Relaxed structures from a DFT study of these cases:
- an antiparallel bilayer of SnSe2 in AbC AcB stacking; sites lettered from the bottom, anions in capitals
- an antiparallel bilayer of SnSe2 midway between AbC AcB and AbC BaC stacking; sites lettered from the bottom, anions in capitals
- an antiparallel bilayer of SnSe2 in AbC CbA stacking; sites lettered from the bottom, anions in capitals
- an antiparallel bilayer of SnSe2 sliding from AbC AcB to AbC BaC stacking; sites lettered from the bottom, anions in capitals
- an antiparallel bilayer of SnSe2 with its upper layer shifted 1/6 of the cell's long diagonal from AbC CbA stacking; sites lettered from the bottom, anions in capitals
- an antiparallel bilayer of SnSe2 with its upper layer shifted 5/12 of the cell's long diagonal from AbC CbA stacking; sites lettered from the bottom, anions in capitals

They can include metastable forms, forms that only their symmetry keeps from distorting, and reference structures, such as a clean host or a free molecule. Many lattices were held, and may come from another functional.

A free-standing sheet (4 Se and 2 Sn atoms), relaxed in r2SCAN+rVV10:
6
Lattice="3.3045 -1.9078 0 3.3045 1.9078 0 0 0 24" pbc="T T F"
Se 0 0 6.885
Sn 2.203 0 8.466
Se 4.406 0 10.047
Se 4.406 0 13.953
Sn 2.203 0 15.534
Se 0 0 17.115

A free-standing sheet (4 Se and 2 Sn atoms), relaxed in r2SCAN+rVV10 with the layers' lateral shift held:
6
Lattice="3.3045 -1.9078 0 3.3045 1.9078 0 0 0 24" pbc="T T F"
Se 0.009 0 7.048
Sn 2.208 0 8.629
Se 4.392 0 10.211
Se 5.518 0 13.79
Sn 3.3 0 15.371
Se 1.095 0 16.952

A free-standing sheet (4 Se and 2 Sn atoms), relaxed in r2SCAN+rVV10 with the layers' lateral shift held:
6
Lattice="3.3045 -1.9078 0 3.3045 1.9078 0 0 0 24" pbc="T T F"
Se 6.602 0 7.244
Sn 2.2 0 8.825
Se 4.416 0 10.408
Se 0.55 0 13.593
Sn 4.957 0 15.175
Se 2.754 0 16.755

A free-standing sheet (4 Se and 2 Sn atoms), relaxed in rev-vdW-DF2:
6
Lattice="3.3242 -1.9192 0 3.3242 1.9192 0 0 0 24" pbc="T T F"
Se 0 0 6.886
Sn 2.216 0 8.491
Se 4.432 0 10.098
Se 4.432 0 13.902
Sn 2.216 0 15.509
Se 0 0 17.114

A free-standing sheet (4 Se and 2 Sn atoms), relaxed in rev-vdW-DF2 with the layers' lateral shift held:
6
Lattice="3.3242 -1.9192 0 3.3242 1.9192 0 0 0 24" pbc="T T F"
Se 0.014 0 7.066
Sn 2.222 0 8.671
Se 4.412 0 10.28
Se 5.555 0 13.721
Sn 3.319 0 15.329
Se 1.099 0 16.934

A free-standing sheet (4 Se and 2 Sn atoms), relaxed in rev-vdW-DF2 with the layers' lateral shift held:
6
Lattice="3.3242 -1.9192 0 3.3242 1.9192 0 0 0 24" pbc="T T F"
Se 6.635 0 7.296
Sn 2.211 0 8.902
Se 4.45 0 10.513
Se 0.553 0 13.487
Sn 4.988 0 15.099
Se 2.77 0 16.702

A free-standing sheet (4 Se and 2 Sn atoms), relaxed in optB86b-vdW:
6
Lattice="3.3177 -1.9155 0 3.3177 1.9155 0 0 0 24" pbc="T T F"
Se 0 0 6.888
Sn 2.212 0 8.494
Se 4.424 0 10.101
Se 4.424 0 13.899
Sn 2.212 0 15.506
Se 0 0 17.112

A free-standing sheet (4 Se and 2 Sn atoms), relaxed in optB86b-vdW with the layers' lateral shift held:
6
Lattice="3.3177 -1.9155 0 3.3177 1.9155 0 0 0 24" pbc="T T F"
Se 0.014 0 7.066
Sn 2.218 0 8.672
Se 4.403 0 10.281
Se 5.544 0 13.72
Sn 3.312 0 15.328
Se 1.096 0 16.934

A free-standing sheet (4 Se and 2 Sn atoms), relaxed in optB86b-vdW:
6
Lattice="3.3177 -1.9155 0 3.3177 1.9155 0 0 0 24" pbc="T T F"
Se 0 0 7.33
Sn 2.212 0 8.936
Se 4.424 0 10.548
Se 0 0 13.452
Sn 4.424 0 15.065
Se 2.212 0 16.668

A free-standing sheet (4 Se and 2 Sn atoms), relaxed in optB86b-vdW with the layers' lateral shift held:
6
Lattice="3.3177 -1.9155 0 3.3177 1.9155 0 0 0 24" pbc="T T F"
Se 6.623 0 7.289
Sn 2.207 0 8.895
Se 4.441 0 10.507
Se 0.552 0 13.494
Sn 4.978 0 15.106
Se 2.764 0 16.709

A free-standing sheet (4 Se and 2 Sn atoms), relaxed in optB86b-vdW with the layers' lateral shift held:
6
Lattice="3.3177 -1.9155 0 3.3177 1.9155 0 0 0 24" pbc="T T F"
Se 6.627 0 7.248
Sn 2.209 0 8.853
Se 4.434 0 10.464
Se 1.116 0 13.536
Sn 5.527 0 15.147
Se 3.309 0 16.752

A free-standing sheet (4 Se and 2 Sn atoms), relaxed in LDA:
6
Lattice="3.266 -1.8856 0 3.266 1.8856 0 0 0 24" pbc="T T F"
Se 0 0 6.958
Sn 2.177 0 8.542
Se 4.355 0 10.128
Se 4.355 0 13.872
Sn 2.177 0 15.458
Se 0 0 17.042

A free-standing sheet (4 Se and 2 Sn atoms), relaxed in LDA with the layers' lateral shift held:
6
Lattice="3.266 -1.8856 0 3.266 1.8856 0 0 0 24" pbc="T T F"
Se 0.013 0 7.158
Sn 2.183 0 8.741
Se 4.336 0 10.33
Se 5.456 0 13.671
Sn 3.261 0 15.259
Se 1.081 0 16.842

A free-standing sheet (4 Se and 2 Sn atoms), relaxed in LDA with the layers' lateral shift held:
6
Lattice="3.266 -1.8856 0 3.266 1.8856 0 0 0 24" pbc="T T F"
Se 6.517 0 7.421
Sn 2.171 0 9.005
Se 4.376 0 10.6
Se 0.544 0 13.401
Sn 4.9 0 14.997
Se 2.72 0 16.577

A free-standing sheet (4 Se and 2 Sn atoms), relaxed in r2SCAN+rVV10 with the layers' lateral shift held:
6
Lattice="3.3045 -1.9078 0 3.3045 1.9078 0 0 0 24" pbc="T T F"
Se 3.301 1.899 7.143
Sn 2.202 -0.005 8.723
Se 4.41 0.014 10.305
Se 1.106 0.463 13.695
Sn 5.506 0.482 15.277
Se 3.301 0.486 16.857
